Relaxed structures: F-43m AlP(100) on C2/m AlNbO4(001)

6 cells of AlP(100) on 4 of AlNbO4(001), with [011] along [010]; the film is strained by +4.5% and −2.8% in the plane and −0.8% along its normal. The learned potential PET-MAD placed the film on the substrate, for up to three pairs of terminations. DFT then relaxed up to 6 Å on each side of the interface, with the rest of the substrate held and the rest of the film rigid, and the same atoms of each slab alone.

The strained slab of F-43m AlP(100) alone (42 Al and 42 P atoms), relaxed in r2SCAN+rVV10:
84
Lattice="7.5097 0 0 -3.7549 12.1071 0 0 0 30.24" pbc="T T F"
P 0.009 1.911 6.87
P 3.764 2.227 6.88
Al 0.01 4.114 6.943
P 3.764 5.91 6.873
P 0.009 6.318 6.874
P 0.008 10.006 6.881
P 3.763 10.316 6.869
Al 3.763 8.114 6.981
Al 3.764 0.063 7.381
Al 1.889 2.131 8.313
Al 5.639 2.131 8.313
Al -1.87 6.107 8.328
Al 1.887 6.107 8.328
Al -1.868 10.104 8.313
Al 1.884 10.103 8.313
P 1.905 0.065 9.621
P 5.621 0.063 9.621
P 1.873 4.108 9.674
P 5.653 4.107 9.675
P -1.882 8.117 9.667
P 1.898 8.116 9.668
Al 0.008 0.062 11.047
Al 3.763 0.062 11.076
Al 0.008 4.101 11.086
Al 3.763 4.1 11.067
Al 0.008 8.128 11.063
Al 3.763 8.126 11.083
P 0.007 2.079 12.368
P 3.762 2.079 12.368
P 0.007 6.114 12.368
P 3.762 6.114 12.368
P 0.007 10.15 12.368
P 3.762 10.15 12.368
Al 1.885 2.079 13.778
Al 5.64 2.079 13.778
Al -1.87 6.114 13.778
Al 1.885 6.114 13.778
Al -1.87 10.15 13.778
Al 1.885 10.15 13.778
P 1.884 0.061 15.079
P 5.639 0.061 15.079
P 1.884 4.096 15.079
P 5.639 4.096 15.079
P -1.87 8.132 15.079
P 1.884 8.132 15.079
Al 0.007 0.061 16.49
Al 3.762 0.061 16.49
Al 0.007 4.097 16.49
Al 3.762 4.097 16.49
Al 0.007 8.132 16.49
Al 3.762 8.132 16.49
P 0.007 2.079 17.79
P 3.762 2.079 17.79
P 0.007 6.114 17.79
P 3.762 6.114 17.79
P 0.007 10.15 17.79
P 3.762 10.15 17.79
Al 1.884 2.085 19.191
Al 5.639 2.084 19.209
Al -1.871 6.121 19.191
Al 1.884 6.12 19.209
Al -1.871 10.156 19.209
Al 1.884 10.157 19.191
P 1.883 0.083 20.494
P 5.637 0.051 20.493
P 1.882 4.087 20.493
P 5.638 4.119 20.494
P -1.873 8.122 20.493
P 1.883 8.154 20.494
Al 0.006 0.07 21.924
Al 3.761 0.071 21.925
Al 0.006 4.107 21.925
Al 3.761 4.106 21.924
Al 0.006 8.141 21.924
Al 3.761 8.143 21.925
P -0.284 2.088 23.27
Al 1.882 2.081 23.349
P 4.048 2.088 23.277
Al -1.873 6.117 23.349
P 0.294 6.124 23.277
P 3.471 6.124 23.27
P -0.284 10.159 23.27
Al 1.882 10.152 23.349
P 4.048 10.16 23.277

The interface (66 Al, 24 Nb, 96 O and 42 P atoms), relaxed in r2SCAN+rVV10:
228
Lattice="7.5097 0 0 -3.7549 12.1071 0 0 0 53.76" pbc="T T F"
O 1.876 2.042 7.35
O 5.631 2.042 7.35
O -0.001 8.096 7.35
O 3.754 8.096 7.35
O 0 4.274 7.483
O 3.755 4.274 7.483
O -1.877 10.327 7.483
O 1.877 10.327 7.483
O 1.878 5.829 7.606
O 5.632 5.829 7.606
O 0 11.882 7.606
O 3.755 11.882 7.606
Al 1.878 3.841 7.731
Al 5.633 3.841 7.731
Al 0.001 9.894 7.731
Al 3.755 9.894 7.731
Nb 1.877 0.303 7.997
Nb 5.632 0.303 7.997
Nb -0.001 6.357 7.997
Nb 3.754 6.357 7.997
O 1.876 3.739 9.52
O 5.631 3.739 9.52
O -0.001 9.792 9.52
O 3.754 9.792 9.52
O 1.876 0.436 9.786
O 5.631 0.436 9.786
O -0.001 6.489 9.786
O 3.754 6.489 9.786
Nb 1.875 3.883 11.303
Nb 5.63 3.883 11.303
Nb -0.003 9.937 11.303
Nb 3.752 9.937 11.303
O -0.002 4.408 11.501
O 3.753 4.408 11.501
O -1.879 10.462 11.501
O 1.876 10.462 11.501
Al 1.877 0.291 11.636
Al 5.632 0.291 11.636
Al 0 6.345 11.636
Al 3.755 6.345 11.636
O 1.876 2.115 11.891
O 5.631 2.115 11.891
O 1.878 6.001 11.859
O 5.633 6.001 11.859
O -0.001 8.168 11.891
O 3.754 8.168 11.891
O 0.001 12.054 11.859
O 3.756 12.054 11.859
O 1.877 0.173 13.617
O 5.632 0.173 13.617
O 1.877 4.049 13.586
O 5.632 4.049 13.586
O 0 6.227 13.617
O 3.755 6.227 13.617
O 0 10.102 13.586
O 3.755 10.102 13.586
Al 1.877 5.876 13.827
Al 5.632 5.876 13.827
Al 0 11.929 13.827
Al 3.755 11.929 13.827
O 0 1.758 13.995
O 3.755 1.758 13.995
O -1.877 7.811 13.995
O 1.877 7.811 13.995
Nb 1.877 2.283 14.202
Nb 5.632 2.283 14.202
Nb 0 8.337 14.202
Nb 3.755 8.337 14.202
O 1.877 5.721 15.654
O 5.632 5.721 15.654
O 0 11.775 15.654
O 3.755 11.775 15.654
O 1.877 2.424 15.989
O 5.632 2.424 15.989
O 0 8.478 15.989
O 3.755 8.478 15.989
Nb 1.877 5.863 17.441
Nb 5.632 5.863 17.441
Nb 0 11.916 17.441
Nb 3.755 11.916 17.441
O 1.877 0.335 17.648
O 5.632 0.335 17.648
O 0 6.388 17.648
O 3.755 6.388 17.648
Al 1.877 2.27 17.816
Al 5.632 2.27 17.816
Al 0 8.323 17.816
Al 3.755 8.323 17.816
O 0 1.919 18.026
O 3.755 1.919 18.026
O -1.877 7.973 18.026
O 1.877 7.973 18.026
O 1.877 4.097 18.058
O 5.632 4.097 18.058
O 0 10.15 18.058
O 3.755 10.15 18.058
O 1.876 6.033 19.741
O 5.634 6.033 19.741
O 0 12.085 19.749
O 3.755 12.088 19.747
O 1.876 2.147 19.786
O 5.633 2.147 19.787
O 0 8.201 19.788
O 3.755 8.2 19.783
Al 0 1.801 20.023
Al 3.755 1.801 20.008
Al -1.876 7.854 20.012
Al 1.876 7.854 20.011
O 3.755 3.736 20.13
O -1.876 9.788 20.144
O 1.876 9.788 20.143
O 0 3.735 20.151
Nb 1.879 4.261 20.338
Nb 5.631 4.261 20.338
Nb 3.755 10.312 20.334
Nb 0 10.315 20.356
O 3.755 1.671 21.848
O 0 1.663 21.874
O -1.881 7.707 21.856
O 1.881 7.708 21.856
O 1.893 4.406 22.119
O 5.616 4.407 22.119
O 3.755 10.441 22.114
O 0.001 10.452 22.139
Nb 3.755 1.803 23.636
Nb -1.876 7.843 23.644
Nb 1.875 7.843 23.644
Nb 0 1.784 23.667
Al 1.872 4.302 23.914
Al 5.636 4.302 23.914
Al 3.755 10.342 23.906
O 1.879 2.326 24.035
O 5.631 2.327 24.034
O 0 8.372 24.012
O 3.755 8.363 24.022
Al 0.001 10.358 23.953
O -0.001 3.889 24.131
O 3.754 3.879 24.163
O -1.886 9.92 24.164
O 1.887 9.92 24.165
O 0 0.03 24.273
O 3.756 0.067 24.281
O -1.867 6.103 24.299
O 1.866 6.103 24.297
P -0.012 2.271 26.997
P 3.74 6.133 26.955
P -0.016 9.988 26.986
Al 2.323 6.144 28.647
Al 5.157 6.144 28.648
Al -1.454 10.159 28.65
Al 1.419 2.13 28.666
Al 6.063 2.129 28.663
Al 1.422 10.158 28.651
P 1.866 0.088 29.855
P 5.612 0.088 29.854
P 1.867 4.134 29.889
P 5.613 4.133 29.888
P -1.9 8.158 29.884
P 1.869 8.157 29.884
Al -0.016 0.073 31.293
Al 3.739 0.102 31.301
Al -0.016 4.14 31.31
Al 3.74 4.113 31.318
Al -0.016 8.149 31.305
Al 3.739 8.172 31.317
P -0.016 2.102 32.596
P 3.74 2.102 32.608
P -0.016 6.145 32.609
P 3.74 6.143 32.609
P -0.015 10.181 32.599
P 3.739 10.184 32.607
Al 1.862 2.107 34.02
Al 5.617 2.107 34.02
Al -1.893 6.143 34.02
Al 1.862 6.143 34.02
Al -1.893 10.179 34.02
Al 1.862 10.179 34.02
P 1.862 0.089 35.321
P 5.617 0.089 35.321
P 1.862 4.125 35.321
P 5.617 4.125 35.321
P -1.893 8.161 35.321
P 1.862 8.161 35.321
Al -0.015 0.09 36.731
Al 3.74 0.09 36.731
Al -0.015 4.125 36.731
Al 3.74 4.125 36.731
Al -0.015 8.161 36.731
Al 3.739 8.161 36.731
P -0.016 2.107 38.032
P 3.739 2.107 38.032
P -0.016 6.143 38.032
P 3.739 6.143 38.032
P -0.016 10.179 38.032
P 3.739 10.179 38.032
Al 1.862 2.107 39.443
Al 5.617 2.107 39.443
Al -1.893 6.143 39.443
Al 1.862 6.143 39.443
Al -1.893 10.179 39.443
Al 1.862 10.179 39.443
P 5.617 0.09 40.711
P 1.862 4.125 40.711
P -1.893 8.161 40.711
P 1.857 0.09 40.763
P 5.612 4.126 40.763
P 1.857 8.162 40.763
Al 3.776 0.096 42.136
Al 7.454 0.096 42.144
Al 0.021 4.132 42.136
Al 3.699 4.132 42.144
Al -0.056 8.168 42.144
Al 3.776 8.167 42.136
P -0.019 2.118 43.46
P 3.739 2.11 43.456
P -0.016 6.146 43.456
P 3.736 6.154 43.46
P -0.019 10.189 43.46
P 3.739 10.181 43.456
Al 1.863 1.569 44.753
Al 5.614 2.665 44.756
Al 5.617 5.605 44.753
Al 1.859 6.701 44.756
Al 1.863 9.64 44.753
Al -1.896 10.736 44.756
P 1.828 0.101 46.424
P 5.583 4.136 46.424
P 1.828 8.172 46.424

The strained slab of F-43m AlP(100) alone (42 Al and 42 P atoms), relaxed in r2SCAN+rVV10:
84
Lattice="7.5097 0 0 -3.7549 12.1071 0 0 0 33.6" pbc="T T F"
P -0.015 2.091 7.073
P 3.74 6.126 7.075
P -0.015 10.161 7.072
Al 1.407 2.108 8.756
Al 6.073 2.108 8.756
Al 2.318 6.144 8.758
Al 5.162 6.145 8.758
Al -1.437 10.18 8.756
Al 1.407 10.181 8.756
P 1.865 0.09 9.979
P 5.616 0.091 9.979
P 1.861 4.126 9.979
P 5.619 4.126 9.978
P -1.894 8.163 9.979
P 1.865 8.163 9.978
Al -0.015 0.073 11.407
Al 3.74 0.103 11.41
Al -0.015 4.14 11.41
Al 3.74 4.109 11.407
Al -0.015 8.144 11.407
Al 3.74 8.175 11.411
P -0.014 2.106 12.7
P 3.741 2.107 12.709
P -0.014 6.143 12.71
P 3.741 6.141 12.701
P -0.014 10.177 12.7
P 3.741 10.178 12.709
Al 1.863 2.105 14.118
Al 5.618 2.105 14.118
Al -1.892 6.141 14.118
Al 1.863 6.141 14.118
Al -1.892 10.177 14.118
Al 1.863 10.177 14.118
P 1.863 0.087 15.419
P 5.618 0.087 15.419
P 1.863 4.123 15.419
P 5.618 4.123 15.419
P -1.892 8.159 15.419
P 1.863 8.159 15.419
Al -0.014 0.087 16.83
Al 3.741 0.087 16.83
Al -0.014 4.123 16.83
Al 3.741 4.123 16.83
Al -0.014 8.159 16.83
Al 3.741 8.159 16.83
P -0.015 2.105 18.13
P 3.74 2.105 18.13
P -0.015 6.141 18.13
P 3.74 6.141 18.13
P -0.015 10.177 18.13
P 3.74 10.177 18.13
Al 1.863 2.105 19.541
Al 5.618 2.105 19.541
Al -1.892 6.141 19.541
Al 1.863 6.141 19.541
Al -1.892 10.177 19.541
Al 1.863 10.177 19.541
P 5.618 0.088 20.81
P 1.863 4.123 20.81
P -1.892 8.159 20.81
P 1.858 0.088 20.862
P 5.613 4.124 20.862
P 1.858 8.16 20.862
Al 3.777 0.094 22.234
Al 7.455 0.094 22.242
Al 0.022 4.13 22.234
Al 3.7 4.13 22.242
Al -0.055 8.166 22.242
Al 3.777 8.165 22.234
P -0.018 2.116 23.558
P 3.74 2.108 23.554
P -0.015 6.143 23.554
P 3.737 6.152 23.558
P -0.018 10.187 23.558
P 3.74 10.179 23.554
Al 1.864 1.567 24.851
Al 5.615 2.663 24.855
Al 5.619 5.603 24.851
Al 1.86 6.699 24.855
Al 1.864 9.638 24.851
Al -1.895 10.734 24.855
P 1.829 0.099 26.522
P 5.584 4.134 26.522
P 1.829 8.17 26.522
